Relaxed structures from a DFT study of interstitial H near the interface of amorphous SiO2 on amorphous InGaZnO4 (model 2)

They can include metastable forms and reference structures, such as a clean host or a free molecule. Learned potentials proposed many of the starting structures, and made any amorphous part.

A periodic cell (Ga20HIn20O150Si35Zn20, net moment 1 μB), relaxed in r2SCAN:
246
Lattice="11 0 0 0 11 0 0 0 26.7144" pbc="T T T"
In 10.978 9.027 0.025
O 3.459 9.108 0.032
In 8.414 5.866 0.132
Zn 9.004 1.154 0.233
O 6.972 1.494 0.168
Zn 10.692 3.52 0.635
O 7.209 4.013 0.571
O 6.665 6.974 0.706
O 6.765 9.535 0.896
Zn 5.872 0.23 1.004
O 9.729 10.526 0.977
Ga 2.516 10.529 1.08
Zn 2.667 7.595 1.203
O 9.689 7.759 1.216
Zn 2.326 2.553 1.746
O 3.935 6.269 1.681
O 4.199 0.03 1.789
O 9.505 2.393 1.788
O 1.435 9.167 1.791
O 0.988 4.064 2.037
O 1.596 0.845 2.15
O 9.058 5.329 2.114
In 8.466 9.213 2.227
Zn 10.683 6.559 2.35
Zn 10.539 0.72 2.444
In 7.869 3.442 2.583
In 5.707 6.664 2.577
O 3.539 3.342 2.941
O 1.46 6.835 2.938
In 2.822 5.253 3.181
O 6.578 1.991 3.354
O 7.45 7.646 3.445
Ga 4.535 10.267 3.469
O 8.931 10.786 3.529
Ga 1.616 8.59 3.626
O 6.727 5.072 3.661
O 3.517 8.754 3.698
In 0.045 3.608 3.836
O 6.337 10.188 3.763
Ga 8.462 5.983 3.851
Zn 4.793 2.4 4.029
Zn 1.894 0.815 4.249
O 0.138 1.624 4.256
Ga 7.361 0.647 4.381
O 9.107 4.058 4.405
O 4.424 6.263 4.416
O 10.04 6.749 4.409
O 3.832 0.632 4.493
O 0.895 10.008 4.617
O 1.537 4.639 5.092
Zn 6.85 8.679 5.109
Zn 10.072 0.087 5.157
Ga 5.703 5.144 5.347
Ga 3.703 7.715 5.453
O 1.784 7.784 5.538
O 8.577 1.299 5.647
O 4.541 3.647 5.599
O 5.001 9.016 5.969
In 0.243 6.34 6.074
O 8.253 9.553 6.133
Ga 2.755 3.616 6.162
O 6.648 6.718 6.153
O 6.113 0.979 6.309
O 2.366 1.788 6.309
In 8.947 3.213 6.385
In 4.236 0.107 6.543
O 6.983 4.213 6.473
Ga 1.072 9.467 6.466
O 10.973 10.959 6.947
O 3.956 6.669 7.04
O 9.51 5.296 7.098
Zn 7.793 0.35 7.29
Zn 6.104 2.675 7.342
O 10.836 2.992 7.313
O 2.664 9.867 7.29
Ga 0.869 1.487 7.398
Ga 7.703 5.773 7.379
O 10.837 8.284 7.414
Zn 5.551 7.75 7.477
Ga 9.029 8.807 7.581
O 2.805 4.107 7.93
O 8.026 2.246 8.168
O 1.033 6.064 8.157
Ga 2.96 5.946 8.382
O 8.207 7.372 8.419
Zn 10.86 4.522 8.477
O 4.359 0.59 8.659
O 8.385 10.104 8.808
Zn 3.342 2.542 8.971
O 1.628 1.569 9.091
O 5.362 3.046 9.105
O 5.448 8.71 9.061
O 7.246 5.168 9.162
Ga 0.634 7.748 9.195
In 3.55 9.62 9.177
O 2.546 7.65 9.57
Ga 8.615 2.686 9.834
O 4.171 5.713 9.833
Ga 8.741 6.162 9.874
Ga 5.664 4.639 9.997
O 0.519 9.509 9.959
Zn 9.872 10.53 10.022
O 9.618 4.343 10.152
O 9.94 1.474 10.262
O 10.352 7.032 10.314
In 7.086 8.958 10.266
In 5.301 1.268 10.44
Ga 0.716 1.799 10.606
O 3.658 2.458 11.021
O 3.462 10.376 11.105
O 7.377 2.181 11.167
Ga 3.622 6.905 11.191
O 7.882 7.127 11.231
O 6.134 10.578 11.361
O 8.783 9.742 11.573
In 1.57 9.755 11.745
O 1.001 3.28 11.763
O 5.853 4.746 11.842
Zn 10.548 4.642 11.947
O 5.201 7.752 11.926
O 0.785 0.647 12.039
Ga 2.832 3.566 12.134
O 2.943 5.424 12.342
In 9.63 7.928 12.329
O 2.603 7.985 12.349
In 7.716 0.408 12.442
Zn 6.823 3.37 12.749
In 6.686 6.461 12.822
In 4.425 9.556 12.791
O 10.65 6.219 12.956
Zn 1.342 6.901 13.345
In 0.177 1.836 13.546
O 0.292 8.927 13.451
O 6.341 1.72 13.589
O 9.999 3.496 13.629
O 7.821 4.817 13.74
O 2.519 10.254 13.833
O 9.223 0.714 13.854
O 8.124 7.67 13.936
O 3.223 3.347 13.973
O 5.655 10.357 14.233
In 3.72 5.334 14.303
O 5.414 6.465 14.547
Si 1.197 9.744 14.562
Si 8.957 4.155 14.695
Si 5.681 0.859 14.823
O 0.24 10.973 15.103
O 1.492 2.267 15.172
O 2.229 6.516 15.171
Si 9.602 10.968 15.247
O 4.244 1.425 15.292
O 8.126 3.052 15.545
Si 8.164 8.151 15.477
O 8.946 9.553 15.473
Si 3.174 2.61 15.569
O 9.787 4.984 15.835
O 4.046 8.287 15.849
H 1.109 1.771 15.911
Si 5.367 7.359 15.925
O 1.438 8.885 15.905
O 6.679 0.968 16.124
O 3.994 4.097 16.11
O 6.654 8.281 16.057
Si 2.541 7.756 16.194
O 9.294 0.911 16.505
Si 7.963 1.834 16.582
O 8.899 7.239 16.572
O 5.189 6.244 17.085
O 2.736 2.268 17.159
Si 9.399 5.835 17.169
Si 4.69 4.744 17.46
O 2.527 7.426 17.754
O 5.936 3.867 17.928
O 8.258 5.055 18.011
O 7.967 2.382 18.096
O 0.659 0.902 18.232
O 10.597 6.166 18.206
Si 1.968 1.897 18.502
Si 7.41 3.81 18.601
O 3.643 4.822 18.665
O 1.374 3.215 19.231
O 9.947 9.826 19.197
Si 2.595 7.903 19.3
Si 10.87 0.166 19.465
O 3.02 1.098 19.452
O 3.04 9.439 19.486
Si 10.877 6.558 19.768
O 1.144 7.55 19.894
O 3.67 7.02 20.098
O 7.397 3.831 20.208
Si 3.81 5.421 20.171
O 9.912 1.209 20.273
Si 2.66 10.779 20.326
O 9.693 7.472 20.413
Si 9.34 9.052 20.543
O 1.061 10.75 20.494
O 0.132 5.151 20.551
Si 1.263 3.978 20.654
O 5.271 5.184 20.734
O 7.744 9.121 20.884
O 2.662 4.706 21.039
Si 6.485 4.402 21.424
Si 9.408 0.647 21.721
O 7.787 0.587 21.813
O 1.019 2.83 21.763
O 9.892 10.05 21.752
O 3.329 10.896 21.771
Si 7.252 10.065 22.142
O 5.659 9.924 22.216
O 5.842 3.184 22.267
O 7.288 5.44 22.328
O 10.03 1.558 22.891
Si 4.419 10.67 22.932
Si 0.462 2.272 23.166
O 8.757 7.426 23.345
O 9.592 5.01 23.424
O 4.979 1.053 23.554
Si 8.233 5.898 23.557
O 7.866 9.787 23.622
Si 5.323 2.621 23.672
O 1.356 1.217 24.027
O 3.761 9.812 24.125
O 3.938 3.33 24.195
O 0.463 3.497 24.201
O 0.922 6.013 24.279
Si 8.843 8.702 24.343
Si 10.76 4.902 24.51
O 6.476 2.915 24.782
O 3.229 7.308 24.786
O 10.297 9.165 24.795
O 7.559 5.695 24.979
Si 3.951 8.686 25.271
Si 2.048 6.368 25.385
O 5.551 8.445 25.398
Si 1.167 1.281 25.653
Si 3.441 3.513 25.725
O 8.111 8.288 25.754
O 2.729 4.948 25.912
O 10.224 4.914 26.061
O 10.748 1.855 26.181
O 2.355 2.356 26.255
O 1.476 10.819 26.258
Si 6.36 2.962 26.404
Si 6.69 8.324 26.514
O 1.301 7.162 26.579
O 4.741 3.184 26.68

A periodic cell (Ga20HIn20O150Si35Zn20, charge -1), relaxed in r2SCAN:
246
Lattice="11 0 0 0 11 0 0 0 26.7144" pbc="T T T"
In 8.412 5.787 0.105
In 10.995 9.044 0.075
O 3.515 9.068 0.148
Zn 9.035 1.167 0.228
O 6.985 1.459 0.189
Zn 10.733 3.517 0.614
O 7.238 3.968 0.564
O 6.723 6.919 0.755
O 6.795 9.495 0.917
Zn 5.906 0.19 1.047
O 9.746 10.556 0.996
Ga 2.538 10.542 1.102
Zn 2.66 7.577 1.243
O 9.729 7.817 1.3
Zn 2.352 2.561 1.731
O 3.955 6.252 1.686
O 4.218 0.055 1.813
O 9.531 2.416 1.773
O 1.434 9.193 1.806
O 1.011 4.078 2.025
O 9.081 5.332 2.101
O 1.618 0.865 2.158
In 8.486 9.239 2.276
Zn 10.698 6.564 2.368
Zn 10.555 0.742 2.456
In 7.89 3.434 2.599
In 5.715 6.668 2.595
O 3.549 3.346 2.944
O 1.484 6.849 2.931
In 2.833 5.255 3.193
O 6.584 2.006 3.37
O 7.462 7.65 3.458
Ga 4.541 10.269 3.49
O 8.918 10.837 3.538
O 6.741 5.075 3.645
Ga 1.613 8.603 3.64
O 3.516 8.758 3.698
In 0.056 3.626 3.817
Ga 8.477 5.988 3.841
O 6.348 10.203 3.752
Zn 4.795 2.402 4.037
O 0.134 1.646 4.241
Zn 1.896 0.846 4.29
Ga 7.335 0.675 4.449
O 9.127 4.069 4.401
O 4.425 6.271 4.414
O 10.06 6.736 4.418
O 3.841 0.635 4.512
O 0.9 10.026 4.615
O 1.535 4.66 5.072
Zn 6.868 8.69 5.118
Zn 10.053 0.091 5.161
Ga 5.71 5.153 5.333
Ga 3.695 7.726 5.458
O 1.772 7.791 5.537
O 4.539 3.662 5.595
O 8.606 1.35 5.663
O 5.008 9.029 5.945
In 0.218 6.359 6.132
O 6.629 6.743 6.119
O 8.306 9.572 6.077
O 6.148 0.983 6.243
Ga 2.744 3.644 6.155
O 2.327 1.828 6.263
In 8.999 3.257 6.419
O 7.01 4.237 6.411
In 4.279 0.091 6.547
Ga 1.069 9.493 6.471
O 10.973 10.988 6.921
O 3.947 6.684 7.03
O 9.518 5.318 7.104
Zn 7.827 0.41 7.315
Zn 6.115 2.71 7.291
Ga 7.71 5.811 7.331
O 2.673 9.885 7.271
Ga 0.866 1.505 7.411
O 10.869 3.045 7.389
O 10.832 8.323 7.417
Zn 5.545 7.756 7.477
Ga 9.011 8.855 7.585
O 2.792 4.15 7.909
O 7.996 2.3 8.135
O 1.023 6.098 8.17
Ga 2.936 5.999 8.389
O 8.181 7.407 8.36
O 4.385 0.643 8.613
Zn 10.945 4.52 8.663
O 8.323 10.141 8.768
Zn 3.306 2.56 8.92
O 5.363 3.102 9.024
O 5.396 8.771 9.01
O 1.658 1.468 9.07
O 7.16 5.259 9.068
Ga 0.611 7.819 9.222
In 3.515 9.715 9.198
O 2.52 7.735 9.543
Ga 8.569 2.694 9.824
O 4.143 5.783 9.828
Ga 8.675 6.179 9.836
Ga 5.629 4.682 9.948
O 0.422 9.578 9.977
O 9.946 1.507 10.077
O 9.468 4.38 10.14
Zn 9.739 10.573 10.06
O 10.294 7.054 10.243
In 6.941 8.934 10.347
In 5.267 1.396 10.442
Ga 0.663 1.988 10.499
O 3.662 2.652 10.905
O 1.032 3.791 10.875
O 7.351 2.153 11.126
O 3.382 10.537 11.086
Ga 3.685 7.04 11.197
O 7.854 7.107 11.219
O 6.007 10.648 11.257
O 8.634 9.725 11.526
In 1.46 10.042 11.717
Ga 2.696 3.875 11.792
O 5.939 4.782 11.758
O 5.277 7.925 11.818
Zn 10.551 4.639 11.921
O 0.799 1.043 12.048
In 9.629 7.909 12.279
O 2.627 8.181 12.307
O 3.098 5.612 12.359
In 7.474 0.34 12.501
Zn 6.937 3.421 12.688
In 6.665 6.453 12.834
In 4.238 9.608 12.818
O 10.793 6.259 12.85
Zn 1.542 6.809 13.238
O 0.158 9.082 13.195
O 6.081 1.902 13.419
O 2.421 3.432 13.548
O 10.223 3.385 13.551
O 8.035 4.744 13.623
In 0.817 2.014 13.839
O 2.27 10.449 13.791
O 8.186 7.573 13.91
O 8.66 0.439 14.066
O 5.49 10.57 14.109
O 5.235 6.538 14.355
Si 0.957 9.789 14.449
In 3.647 4.917 14.464
Si 9.168 4.081 14.606
Si 5.464 1.091 14.694
O 10.965 10.941 15.015
O 3.991 1.624 15.093
O 2.298 6.429 15.118
Si 9.37 10.809 15.334
O 8.379 3.005 15.533
Si 8.124 8.001 15.476
O 3.916 8.469 15.532
O 1.258 8.748 15.635
O 1.348 1.923 15.74
O 9.981 5.025 15.682
Si 5.245 7.527 15.655
O 9.103 9.256 15.675
O 6.577 8.41 15.759
O 5.023 4.243 15.863
O 6.437 1.237 15.987
Si 2.861 2.29 16.043
Si 2.493 7.785 16.002
H 2.813 3.767 16.095
Si 7.837 1.842 16.518
O 8.966 0.681 16.631
O 8.499 6.877 16.586
O 5.056 6.63 16.978
Si 9.558 5.748 17.085
Si 5.129 5.024 17.252
O 3.123 1.788 17.556
O 2.515 7.638 17.594
O 7.641 2.392 18.026
O 6.509 4.761 18.01
O 10.697 6.461 18.015
O 9.012 4.646 18.136
O 0.766 0.611 18.352
O 3.976 4.702 18.371
Si 7.685 3.882 18.633
Si 2.011 1.643 18.694
O 1.339 3.052 19.123
Si 2.68 7.885 19.173
O 9.877 9.686 19.264
Si 10.894 10.939 19.54
Si 10.96 6.587 19.63
O 3.145 9.386 19.556
O 3.772 6.9 19.804
O 1.256 7.521 19.838
O 2.888 1.032 19.919
Si 3.947 5.303 19.882
O 7.57 3.827 20.248
O 9.99 1.064 20.307
O 0.201 5.12 20.308
O 9.774 7.374 20.444
Si 1.298 3.931 20.479
Si 2.608 10.566 20.53
Si 9.327 8.922 20.627
O 1.011 10.403 20.604
O 2.749 4.606 20.71
O 5.322 5.105 20.66
O 7.737 8.985 21.002
Si 6.565 4.415 21.379
O 1.028 2.905 21.717
O 7.821 0.512 21.848
Si 9.445 0.559 21.755
O 9.862 9.944 21.838
O 3.217 10.557 22.003
Si 7.272 10.003 22.213
O 5.954 3.216 22.278
O 7.302 5.513 22.288
O 5.676 9.896 22.302
O 10.089 1.52 22.877
Si 4.438 10.63 23.03
Si 0.503 2.293 23.113
O 4.935 1.106 23.444
O 9.605 5.006 23.398
O 8.818 7.425 23.384
Si 8.25 5.903 23.532
Si 5.359 2.641 23.64
O 7.856 9.759 23.717
O 1.41 1.253 23.997
O 3.996 3.384 24.184
O 0.481 3.503 24.171
O 0.932 6.027 24.283
Si 8.877 8.689 24.395
O 3.917 9.917 24.373
Si 10.775 4.903 24.483
O 6.498 2.845 24.788
O 3.209 7.369 24.807
O 10.318 9.188 24.849
O 7.563 5.662 24.947
Si 2.051 6.391 25.394
Si 4.003 8.67 25.381
O 5.581 8.316 25.471
Si 1.216 1.294 25.625
Si 3.478 3.542 25.709
O 8.164 8.216 25.802
O 2.763 4.977 25.901
O 10.238 4.901 26.036
O 10.792 1.852 26.167
O 2.384 2.389 26.233
O 1.547 10.84 26.247
Si 6.375 2.92 26.405
O 1.299 7.157 26.602
Si 6.742 8.264 26.562
O 4.764 3.192 26.678

A periodic cell (Ga20HIn20O150Si35Zn20, charge -1), relaxed in r2SCAN:
246
Lattice="11 0 0 0 11 0 0 0 26.7144" pbc="T T T"
In 8.396 5.778 0.102
In 10.988 9.036 0.077
O 3.509 9.062 0.15
Zn 9.018 1.154 0.242
O 6.976 1.442 0.164
O 7.237 3.948 0.54
Zn 10.714 3.511 0.63
O 6.715 6.916 0.746
O 6.8 9.492 0.918
O 9.742 10.546 1.003
Zn 5.905 0.186 1.052
Ga 2.535 10.527 1.12
Zn 2.654 7.569 1.25
O 9.723 7.81 1.298
Zn 2.338 2.552 1.746
O 3.956 6.25 1.684
O 4.218 0.045 1.817
O 9.516 2.404 1.782
O 1.429 9.18 1.819
O 1.002 4.069 2.029
O 9.068 5.325 2.096
O 1.614 0.852 2.168
In 8.487 9.234 2.287
Zn 10.694 6.561 2.369
Zn 10.55 0.737 2.466
In 7.88 3.434 2.6
In 5.716 6.667 2.595
O 3.555 3.346 2.927
O 1.486 6.838 2.933
In 2.837 5.25 3.196
O 6.58 1.995 3.362
O 7.464 7.646 3.46
Ga 4.545 10.27 3.497
O 8.921 10.837 3.547
O 6.737 5.072 3.643
Ga 1.608 8.591 3.653
O 3.512 8.765 3.712
In 0.052 3.629 3.825
Ga 8.48 5.981 3.847
O 6.351 10.2 3.762
Zn 4.795 2.408 4.03
O 0.146 1.649 4.25
Zn 1.897 0.838 4.299
O 9.123 4.069 4.399
O 4.423 6.275 4.405
O 10.069 6.735 4.406
O 3.841 0.641 4.511
Ga 7.338 0.68 4.461
O 0.894 10.024 4.622
O 1.537 4.65 5.075
Zn 6.871 8.686 5.127
Zn 10.059 0.108 5.171
Ga 5.698 5.153 5.336
Ga 3.701 7.729 5.458
O 1.771 7.787 5.542
O 4.522 3.664 5.581
O 8.618 1.374 5.662
O 5.01 9.033 5.961
In 0.211 6.35 6.146
O 6.617 6.749 6.108
O 8.312 9.58 6.079
O 6.165 0.975 6.243
Ga 2.737 3.63 6.16
O 2.339 1.81 6.302
In 9.027 3.282 6.44
O 7.001 4.228 6.403
In 4.286 0.094 6.54
Ga 1.069 9.497 6.471
O 10.973 10.995 6.94
O 3.971 6.671 7.011
O 9.499 5.345 7.051
Zn 7.86 0.418 7.314
Zn 6.148 2.696 7.3
Ga 7.698 5.81 7.309
O 2.671 9.893 7.267
O 10.899 3.059 7.411
O 10.849 8.342 7.442
Ga 0.872 1.502 7.453
Zn 5.546 7.764 7.501
Ga 9.023 8.855 7.581
O 2.776 4.135 7.919
O 8.038 2.299 8.14
O 1.052 6.111 8.166
O 8.157 7.423 8.338
Ga 2.96 5.992 8.366
O 4.385 0.639 8.601
Zn 0.154 4.452 8.76
O 8.365 10.149 8.774
Zn 3.311 2.527 8.908
O 5.373 3.065 9.017
O 7.153 5.264 9.049
O 1.631 1.459 9.133
O 5.39 8.771 9.051
Ga 0.657 7.847 9.23
In 3.499 9.736 9.197
O 2.563 7.751 9.51
Ga 8.591 2.725 9.828
O 4.189 5.792 9.782
Ga 8.694 6.191 9.78
Ga 5.643 4.644 9.937
Zn 9.83 10.576 10.004
O 9.48 4.417 10.062
O 0.522 9.607 10.058
O 9.942 1.515 10.181
O 10.299 7.105 10.192
In 6.978 8.912 10.355
In 5.235 1.347 10.468
Ga 0.66 2.012 10.591
O 1.029 3.869 10.707
O 3.671 2.682 10.884
O 7.334 2.171 11.098
Ga 3.744 7.082 11.125
O 3.491 10.647 11.071
O 7.892 7.1 11.189
O 6.092 10.632 11.318
O 8.72 9.743 11.496
Ga 2.662 3.93 11.678
O 5.913 4.726 11.755
Zn 10.528 4.793 11.803
In 1.562 10.213 11.787
O 5.351 7.866 11.85
O 0.909 1.191 12.196
O 3.011 5.699 12.218
In 9.669 7.987 12.239
O 2.738 8.294 12.218
In 7.664 0.42 12.409
Zn 6.93 3.381 12.732
In 6.751 6.352 12.819
O 10.836 6.381 12.777
In 4.398 9.637 12.752
Zn 1.511 7.096 13.14
O 10.13 3.556 13.218
O 0.315 9.105 13.3
O 2.394 3.507 13.443
O 6.209 1.769 13.474
O 7.991 4.708 13.658
O 8.194 7.607 13.828
O 2.474 10.443 13.822
O 8.993 0.683 13.863
In 0.657 2.279 14.028
O 5.596 10.415 14.201
In 3.444 5.071 14.258
O 5.244 6.246 14.389
Si 1.145 9.872 14.51
Si 9.199 3.913 14.6
Si 5.627 0.932 14.75
O 0.171 0.056 15.061
O 2.175 6.523 15.064
O 4.186 1.537 15.183
Si 9.531 10.98 15.183
H 10.261 2.727 15.255
Si 8.18 8.1 15.367
O 8.992 9.482 15.396
O 8.053 3.058 15.477
O 4.028 8.254 15.633
O 9.832 4.999 15.699
Si 5.299 7.248 15.692
O 1.709 2.471 15.767
O 6.605 8.152 15.781
O 1.428 8.914 15.779
O 6.564 1.041 16.081
Si 3.224 2.399 16.126
O 3.942 3.979 16.138
Si 2.524 7.772 16.05
O 9.148 0.793 16.516
Si 7.913 1.833 16.514
O 8.831 7.198 16.523
O 5.117 6.234 16.947
Si 9.409 5.789 17.038
Si 4.679 4.756 17.414
O 2.56 7.492 17.63
O 3.265 1.932 17.671
O 5.931 3.921 17.909
O 8.305 5.005 17.933
O 7.911 2.36 18.048
O 10.582 6.159 18.111
O 0.806 0.759 18.384
Si 7.419 3.807 18.537
O 3.638 4.846 18.626
Si 2.08 1.755 18.75
O 1.438 3.159 19.236
Si 2.584 7.902 19.19
O 9.904 9.765 19.235
Si 10.895 0.045 19.533
O 3.004 9.439 19.451
Si 10.863 6.526 19.668
O 1.135 7.516 19.77
O 2.929 1.068 19.958
O 3.655 7.036 20.02
Si 3.807 5.442 20.13
O 7.395 3.861 20.154
O 9.959 1.128 20.32
O 9.696 7.409 20.401
O 0.138 5.123 20.463
Si 2.583 10.596 20.515
Si 1.276 3.971 20.626
Si 9.314 8.977 20.574
O 0.985 10.508 20.622
O 5.265 5.224 20.717
O 7.721 9.044 20.946
O 2.666 4.723 21.012
Si 6.5 4.442 21.372
Si 9.421 0.583 21.759
O 1.002 2.857 21.771
O 9.842 9.969 21.81
O 7.797 0.538 21.858
O 3.217 10.472 21.969
Si 7.268 10.015 22.2
O 5.871 3.245 22.257
O 7.33 5.476 22.268
O 5.676 9.882 22.308
O 10.056 1.508 22.917
Si 4.42 10.604 23.014
Si 0.474 2.262 23.168
O 4.885 1.102 23.389
O 9.615 4.991 23.407
O 8.811 7.408 23.371
Si 8.256 5.883 23.527
Si 5.311 2.632 23.622
O 7.867 9.747 23.692
O 1.387 1.218 24.03
O 3.954 3.364 24.189
O 0.472 3.482 24.213
O 0.937 6.008 24.29
Si 8.876 8.674 24.383
O 3.9 9.909 24.365
Si 10.775 4.893 24.502
O 6.463 2.821 24.76
O 3.213 7.355 24.814
O 10.318 9.166 24.843
O 7.556 5.644 24.934
Si 2.052 6.38 25.404
Si 3.997 8.666 25.383
O 5.579 8.33 25.469
Si 1.203 1.274 25.658
Si 3.461 3.526 25.722
O 8.156 8.207 25.788
O 2.755 4.964 25.917
O 10.23 4.901 26.05
O 10.78 1.838 26.191
O 2.374 2.37 26.253
O 1.533 10.817 26.27
Si 6.367 2.903 26.382
O 1.297 7.153 26.604
Si 6.741 8.266 26.559
O 4.76 3.177 26.671

A periodic cell (Ga20HIn20O150Si35Zn20, charge -1), relaxed in r2SCAN:
246
Lattice="11 0 0 0 11 0 0 0 26.7144" pbc="T T T"
In 10.975 9.057 0.049
In 8.435 5.858 0.13
Zn 9.022 1.187 0.239
O 6.986 1.528 0.151
O 3.512 9.064 0.165
Zn 10.722 3.544 0.625
O 7.229 4.039 0.605
O 6.733 6.974 0.764
O 6.783 9.553 0.896
Zn 5.9 0.259 1.008
O 9.731 10.562 0.988
Ga 2.531 10.534 1.104
Zn 2.652 7.572 1.244
O 9.704 7.81 1.265
Zn 2.358 2.546 1.726
O 3.952 6.242 1.664
O 4.221 0.072 1.79
O 9.531 2.428 1.793
O 1.414 9.192 1.805
O 1.027 4.071 2.021
O 9.101 5.343 2.118
O 1.617 0.855 2.163
In 8.463 9.244 2.263
Zn 10.689 6.595 2.377
Zn 10.556 0.734 2.451
In 7.887 3.444 2.613
In 5.713 6.652 2.581
O 3.559 3.335 2.929
O 1.485 6.843 2.92
In 2.827 5.238 3.167
O 6.586 1.987 3.348
O 7.463 7.646 3.451
Ga 4.553 10.267 3.452
O 8.922 10.826 3.533
O 6.746 5.072 3.641
Ga 1.617 8.597 3.633
O 3.523 8.758 3.681
In 0.045 3.613 3.792
O 6.353 10.187 3.75
Ga 8.483 5.991 3.852
Zn 4.799 2.388 4.022
O 0.142 1.639 4.24
Zn 1.904 0.836 4.289
Ga 7.34 0.668 4.444
O 9.134 4.072 4.409
O 4.424 6.255 4.381
O 10.061 6.755 4.423
O 3.852 0.618 4.498
O 0.905 10.017 4.611
Zn 10.065 0.086 5.147
O 1.528 4.641 5.061
Zn 6.871 8.673 5.112
Ga 5.7 5.136 5.325
Ga 3.701 7.704 5.43
O 1.779 7.772 5.523
O 8.624 1.353 5.645
O 4.53 3.645 5.575
O 5.016 8.992 5.948
Ga 2.737 3.618 6.134
In 0.22 6.321 6.132
O 6.625 6.719 6.098
O 8.305 9.562 6.078
O 6.173 0.945 6.219
O 2.325 1.801 6.255
In 9.034 3.252 6.431
O 7.012 4.202 6.384
In 4.308 0.035 6.514
Ga 1.072 9.469 6.456
O 10.964 10.959 6.918
O 3.967 6.626 6.974
O 9.519 5.306 7.076
Zn 7.87 0.378 7.29
Zn 6.157 2.665 7.264
Ga 7.715 5.781 7.293
O 2.675 9.868 7.252
Ga 0.869 1.469 7.406
O 10.886 3.017 7.434
O 10.846 8.297 7.409
Zn 5.537 7.716 7.485
Ga 9.021 8.813 7.566
O 2.786 4.097 7.901
O 8.039 2.252 8.127
O 1.044 6.056 8.158
Ga 2.962 5.957 8.338
O 8.152 7.385 8.331
O 4.408 0.59 8.575
Zn 3.339 2.467 8.839
Zn 0.1 4.43 8.767
O 8.354 10.102 8.766
O 5.391 3.03 8.987
O 7.202 5.189 9.025
O 5.38 8.727 9.031
O 1.667 1.385 9.063
Ga 0.642 7.795 9.196
In 3.496 9.701 9.187
O 2.553 7.702 9.464
O 4.23 5.782 9.726
Ga 8.598 2.656 9.815
Ga 8.696 6.132 9.79
Ga 5.661 4.618 9.887
O 0.502 9.559 9.986
Zn 9.805 10.518 10.02
O 9.959 1.455 10.148
O 9.479 4.341 10.146
O 10.282 7.069 10.172
In 6.988 8.902 10.298
In 5.27 1.304 10.424
Ga 0.695 1.911 10.508
O 3.663 2.572 10.815
O 1.016 3.75 10.767
O 7.353 2.103 11.096
Ga 3.695 7.024 11.093
O 7.837 7.066 11.15
O 3.468 10.554 11.083
O 6.08 10.589 11.282
O 8.695 9.69 11.503
Ga 2.715 3.839 11.635
O 5.933 4.687 11.706
In 1.531 10.048 11.744
Zn 10.543 4.582 11.913
O 5.278 7.83 11.868
O 0.911 1.045 12.1
O 3.009 5.594 12.131
In 9.613 7.892 12.222
O 2.656 8.198 12.164
In 7.594 0.332 12.458
Zn 6.94 3.35 12.66
O 10.725 6.24 12.758
In 6.655 6.36 12.768
In 4.317 9.552 12.811
Zn 1.406 7.012 13.133
O 0.246 9.01 13.226
O 2.551 3.349 13.398
O 6.19 1.81 13.486
O 8.084 4.687 13.536
O 10.342 3.418 13.626
O 8.99 0.669 13.84
O 8.131 7.534 13.807
O 2.415 10.309 13.839
In 0.933 2.025 13.903
O 5.622 10.444 14.141
In 3.381 5.059 14.229
O 5.278 6.102 14.391
Si 1.088 9.67 14.506
Si 9.181 4.074 14.591
Si 5.623 0.948 14.747
O 2.092 6.481 14.84
O 0.159 10.945 14.994
Si 9.517 10.913 15.139
O 4.156 1.461 15.218
Si 8.078 8.066 15.334
O 8.891 9.45 15.332
O 8.328 3.001 15.465
O 3.901 8.036 15.575
O 1.648 2.401 15.734
O 9.853 5.024 15.749
Si 5.226 7.153 15.671
O 6.5 8.124 15.713
O 1.231 8.632 15.699
O 6.614 1.109 16.038
Si 3.182 2.369 16.116
O 3.903 3.926 16.112
Si 2.406 7.581 16.244
O 9.204 0.739 16.486
Si 8.002 1.813 16.504
O 8.721 7.179 16.505
O 5.14 6.156 16.952
Si 9.389 5.839 17.081
H 2.228 6.339 17.054
Si 4.694 4.672 17.38
O 3.206 1.952 17.664
O 2.69 8.485 17.686
O 5.987 3.824 17.771
O 8 2.354 18.03
O 8.319 4.996 17.956
O 10.539 6.288 18.131
O 0.797 0.829 18.439
Si 7.426 3.78 18.515
O 3.733 4.698 18.653
Si 2.068 1.823 18.793
O 1.419 3.236 19.248
Si 2.678 8.156 19.235
O 9.949 9.849 19.3
Si 10.905 0.145 19.611
Si 10.92 6.651 19.674
O 1.224 7.587 19.713
O 3.728 7.046 19.763
O 2.949 1.185 19.99
O 3.146 9.481 20.04
O 7.32 3.853 20.126
Si 3.83 5.486 20.068
O 9.918 1.217 20.352
O 0.144 5.228 20.453
O 9.768 7.517 20.456
Si 1.277 4.075 20.628
Si 9.33 9.066 20.625
O 0.992 10.704 20.747
Si 2.598 10.803 20.746
O 5.252 5.293 20.766
O 2.66 4.848 20.983
O 7.723 9.128 20.957
Si 6.477 4.463 21.373
Si 9.393 0.675 21.796
O 1 2.971 21.79
O 7.771 0.618 21.895
O 9.827 10.065 21.865
Si 7.225 10.092 22.199
O 3.19 10.975 22.216
O 5.864 3.253 22.264
O 7.342 5.462 22.28
O 5.62 10.002 22.283
O 10.036 1.616 22.938
Si 4.469 10.754 23.137
Si 0.471 2.343 23.175
O 9.619 5.037 23.42
O 8.782 7.454 23.353
Si 8.254 5.92 23.535
O 5.114 1.133 23.673
Si 5.385 2.715 23.689
O 7.808 9.783 23.692
O 1.365 1.274 24.028
O 3.977 3.396 24.197
O 0.485 3.538 24.249
O 0.93 6.064 24.281
Si 8.847 8.722 24.364
O 3.924 9.943 24.41
Si 10.777 4.946 24.515
O 6.53 3.044 24.798
O 3.209 7.388 24.804
O 10.293 9.214 24.818
O 7.584 5.716 24.962
Si 2.049 6.415 25.393
Si 4.002 8.681 25.394
O 5.575 8.319 25.469
Si 1.202 1.306 25.654
Si 3.465 3.561 25.723
O 8.151 8.269 25.786
O 2.745 4.996 25.906
O 10.243 4.952 26.068
O 10.786 1.868 26.207
O 2.386 2.394 26.253
O 1.534 10.843 26.255
Si 6.383 3.01 26.413
O 1.293 7.187 26.594
Si 6.738 8.308 26.555
O 4.763 3.228 26.683
